Relaxed structures: In0.0625Ga0.9375As0.6875Sb0.3125/In0.5Ga0.5As on InP(001)

Each layer is strained to the substrate's lattice, and an alloy is one quasirandom cell.

A superlattice of the two layers (As39Ga34In14Sb9), relaxed in r2SCAN:
96
Lattice="8.3226 0 0 0 8.3226 0 0 0 34.8336" pbc="T T T"
In 8.21 0.007 0.662
Ga 4.203 4.171 0.745
Ga 8.283 4.153 0.735
Ga 4.263 8.301 0.66
As 2.093 4.152 2.063
As 6.132 0.024 2.226
As 6.23 4.149 2.167
Sb 2.172 8.319 2.187
Ga 2.089 6.092 3.535
Ga 6.216 6.236 3.519
Ga 6.136 2.101 3.603
Ga 2.183 2.215 3.591
Sb 0.014 2.114 5.058
As 4.142 2.138 5.082
Sb 0.003 6.209 5.066
Sb 4.145 6.209 5.09
Ga 4.061 0.104 6.497
Ga 0.118 0.005 6.571
Ga 4.166 4.082 6.595
Ga 8.311 4.155 6.671
As 2.102 0.019 8.01
Sb 6.237 0.014 7.984
As 2.106 4.146 7.982
As 6.212 4.141 7.981
Ga 2.096 2.106 9.38
Ga 6.232 2.192 9.431
Ga 6.216 6.124 9.411
Ga 2.114 6.218 9.361
As 0.007 2.202 10.714
As 0.007 6.12 10.72
As 4.161 2.105 10.775
As 4.16 6.215 10.783
Ga 4.223 0.003 12.101
In 8.232 0.015 12.126
Ga 0.02 4.141 12.212
Ga 4.142 4.154 12.169
As 6.207 4.147 13.536
As 6.117 0.024 13.639
As 2.116 4.124 13.592
Sb 2.173 0.022 13.682
Ga 6.193 6.215 14.907
Ga 6.121 2.121 15.003
Ga 2.113 6.108 15.012
Ga 2.209 2.199 15.144
Sb 8.283 2.161 16.489
Sb 8.289 6.162 16.452
As 4.211 2.117 16.591
Sb 4.183 6.212 16.556
Ga 4.186 0.074 18.02
Ga 4.205 4.091 18.066
Ga 8.266 4.173 18.111
In 8.302 8.31 18.158
As 2.087 4.142 19.364
As 2.226 0.028 19.49
As 6.222 4.217 19.502
As 6.097 8.251 19.576
In 2.125 2.129 21.024
In 6.203 2.101 21.048
In 2.14 6.202 20.971
Ga 6.174 6.204 20.959
As 8.21 6.242 22.337
As 0.009 2.071 22.526
As 4.27 6.135 22.509
As 4.158 2.191 22.655
Ga 4.205 4.207 24.03
In 8.285 4.214 23.995
In 4.196 8.282 24.025
In 8.278 8.26 24.002
As 2.182 4.275 25.413
As 6.145 4.17 25.531
As 2.07 8.209 25.522
As 6.245 0.002 25.639
In 2.111 2.111 26.91
Ga 6.208 2.117 26.938
Ga 2.117 6.209 26.908
Ga 6.213 6.216 26.927
As 0.007 6.139 28.213
As 8.221 2.188 28.325
As 4.161 6.25 28.318
As 4.261 2.068 28.43
Ga 4.181 4.199 29.698
Ga 8.293 4.205 29.71
In 8.292 8.286 29.718
Ga 4.201 8.278 29.76
As 2.089 4.171 31.009
As 6.223 4.282 31.084
As 2.173 8.318 31.132
As 6.16 8.202 31.244
In 2.129 2.125 32.632
In 6.206 2.139 32.581
Ga 6.211 6.176 32.644
In 2.108 6.202 32.654
As 8.305 2.202 34.103
As 8.212 6.126 34.076
As 4.195 2.104 34.228
As 4.273 6.204 34.157
